Relaxed structures: Ge/Si0.1875Ge0.8125 on Si0.75Ge0.25(001)

Each layer is strained to the substrate's lattice, and an alloy is one quasirandom cell.

A superlattice of the two layers (Ge87Si9), relaxed in r2SCAN:
96
Lattice="7.7584 0 0 0 7.7584 0 0 0 34.3877" pbc="T T T"
Ge 0 0.001 0.73
Ge 3.88 0.001 0.727
Ge 3.885 3.88 0.717
Ge 7.752 3.88 0.721
Ge 5.817 0.006 2.17
Ge 1.942 3.885 2.158
Ge 5.817 3.874 2.169
Ge 1.942 7.753 2.168
Ge 1.94 1.942 3.603
Ge 5.818 1.94 3.615
Ge 1.94 5.817 3.612
Ge 5.818 5.819 3.606
Ge 0.002 1.941 5.053
Ge 3.877 1.941 5.053
Ge 3.88 5.818 5.053
Ge 7.757 5.818 5.053
Ge 0.001 0 6.495
Ge 3.878 0 6.496
Ge 0 3.879 6.496
Ge 3.879 3.879 6.497
Ge 1.939 0 7.939
Ge 5.819 0 7.939
Ge 1.939 3.88 7.939
Ge 5.819 3.879 7.939
Ge 1.939 1.94 9.381
Ge 5.819 1.94 9.382
Ge 1.939 5.819 9.381
Ge 5.819 5.818 9.382
Ge 0 1.94 10.826
Ge 3.879 1.94 10.825
Ge 0.001 5.818 10.826
Ge 3.878 5.818 10.825
Ge -0.001 0 12.268
Ge 3.879 0 12.266
Ge 0.001 3.879 12.272
Ge 3.878 3.879 12.27
Ge 1.941 0.001 13.71
Ge 1.941 3.877 13.722
Ge 5.817 3.88 13.713
Ge 5.817 7.756 13.711
Ge 1.941 1.932 15.166
Ge 5.817 1.938 15.15
Ge 1.941 5.826 15.157
Ge 5.817 5.82 15.159
Ge 3.888 1.932 16.605
Ge 7.749 1.932 16.596
Ge 0.002 5.825 16.596
Ge 3.876 5.825 16.605
Ge 0 3.879 18.023
Ge 3.878 3.879 18.036
Ge 3.904 7.757 18.066
Ge 7.733 7.757 18.052
Ge 1.932 0.027 19.484
Ge 1.932 3.852 19.473
Ge 5.826 3.906 19.47
Si 5.826 7.733 19.473
Si 1.926 1.945 20.89
Ge 5.829 1.914 20.857
Ge 1.928 5.813 20.89
Si 5.831 5.843 20.858
Ge 0.016 1.942 22.317
Ge 3.86 1.943 22.265
Ge 3.915 5.817 22.265
Ge 7.722 5.818 22.317
Ge 3.88 0.001 23.698
Si 7.756 0.001 23.7
Ge 3.912 3.879 23.717
Si 7.729 3.88 23.718
Ge 5.846 0.004 25.106
Ge 1.913 3.883 25.107
Si 5.846 3.875 25.108
Ge 1.911 7.754 25.105
Ge 5.828 1.967 26.522
Ge 5.828 5.792 26.522
Ge 1.933 1.935 26.553
Ge 1.932 5.823 26.553
Ge 3.894 1.938 27.973
Ge 7.746 1.938 27.989
Ge 3.885 5.819 27.973
Ge 7.754 5.819 27.988
Ge 0 3.879 29.421
Ge 3.88 3.879 29.413
Ge 3.913 7.758 29.427
Ge 7.726 7.757 29.435
Ge 1.941 0.026 30.846
Ge 1.941 3.852 30.858
Ge 5.818 3.906 30.857
Si 5.819 7.733 30.855
Ge 5.818 1.912 32.24
Si 5.818 5.846 32.242
Si 1.94 1.936 32.262
Ge 1.941 5.822 32.263
Ge 0.022 1.935 33.667
Ge 3.857 1.935 33.664
Ge 3.912 5.825 33.665
Ge 7.727 5.825 33.668
